Relaxed surfaces of Fe3Co4 (R3)

Miller indices refer to the conventional cell with roughly a = 6.7 Å, c = 6.2 Å. A slab's termination, or an adsorbate's site, needn't be the most stable one. Unless it was free, the lattice is the bulk crystal's, which may come from another functional.

A (0001) slab (20 Co and 15 Fe atoms, net moment 78.1 μB), relaxed in r2SCAN with the first 7 atoms held:
35
Lattice="6.6374 0 0 3.3187 5.7482 0 0 0 22.4357" pbc="T T F"
Fe 5.202 0.328 11.204
Fe 1.002 1.079 11.204
Co 3.319 1.916 11.24
Co 5.723 2.741 11.196
Co 8.04 3.586 11.196
Fe 3.752 4.341 11.204
Co 6.15 5.17 11.196
Fe 6.999 2.397 7.03
Fe 5.214 4.236 7.03
Fe 7.699 4.863 7.03
Co 0 0 7.197
Co 2.385 0.887 7.194
Co 4.676 1.622 7.194
Co 2.895 3.239 7.194
Co 6.637 3.832 9.116
Fe 3.74 0.489 9.156
Co 6.179 1.336 9.172
Fe 1.872 2.265 9.156
Fe 4.344 2.995 9.156
Co 9.028 4.683 9.172
Co 4.705 5.477 9.172
Co 0 0 13.216
Fe 7.133 2.41 13.241
Fe 5.158 4.114 13.241
Fe 7.621 4.972 13.241
Co 2.427 0.82 13.307
Co 4.714 1.692 13.307
Co 2.815 3.236 13.307
Co 6.097 1.342 15.197
Co 6.637 3.832 15.169
Co 9.064 4.609 15.197
Co 4.751 5.545 15.197
Fe 3.787 0.506 15.47
Fe 1.863 2.216 15.47
Fe 4.306 3.027 15.47

A (11-20) slab (16 Co and 12 Fe atoms, net moment 63.7 μB), relaxed in r2SCAN with the first 10 atoms held:
28
Lattice="4.3521 0 0 -1.4185 5.4494 0 0 0 26.8464" pbc="T T F"
Fe 2.953 0.751 11.271
Co -0.697 5.05 11.791
Co 1.442 3.898 12.218
Co -0.693 2.755 12.706
Fe 1.425 1.574 13.139
Fe 3.614 0.395 13.707
Co 0.047 4.649 14.108
Fe 2.244 3.476 14.589
Co 0.012 2.325 15.11
Co 2.151 1.174 15.537
Fe 4.092 0.604 7.133
Co 0.47 4.809 7.526
Fe 2.636 3.585 7.875
Co 0.338 2.48 8.466
Co 2.327 1.297 8.733
Co 0.069 0.083 9.366
Fe 0.749 4.381 9.81
Fe 2.929 3.119 10.356
Co 0.784 1.919 10.776
Co 4.314 0.014 16.068
Fe 0.689 4.296 16.467
Fe 2.842 3.006 17.013
Co 0.62 1.84 17.472
Fe 2.731 0.653 18.162
Co -1.01 4.917 18.423
Co 1.001 3.783 18.814
Co 3.078 2.672 19.31
Fe 0.782 1.415 19.729

A (10-11) slab (12 Co and 9 Fe atoms, net moment 47.7 μB), relaxed in r2SCAN with the first 7 atoms held:
21
Lattice="4.3521 0 0 -0.7092 4.2939 0 0 0 26.2253" pbc="T T F"
Fe 0.716 2.393 11.282
Co 2.95 3.477 11.92
Co 1.442 0.286 12.494
Co 3.655 1.346 13.113
Fe 1.535 2.479 13.672
Co 3.69 3.595 14.274
Fe 2.196 0.37 14.944
Fe 1.348 3.277 7.181
Co 4.246 0.018 7.819
Co 2.145 1.158 8.227
Co -0.026 2.184 8.805
Fe 2.202 3.29 9.473
Co 0.748 0.147 10.064
Fe 2.91 1.21 10.708
Fe 0.019 1.518 15.51
Co 2.257 2.579 16.118
Co 0.137 3.629 16.697
Co 3.097 0.402 17.343
Fe 0.936 1.4 17.901
Co 3.16 2.586 18.34
Fe 1.052 3.535 18.981
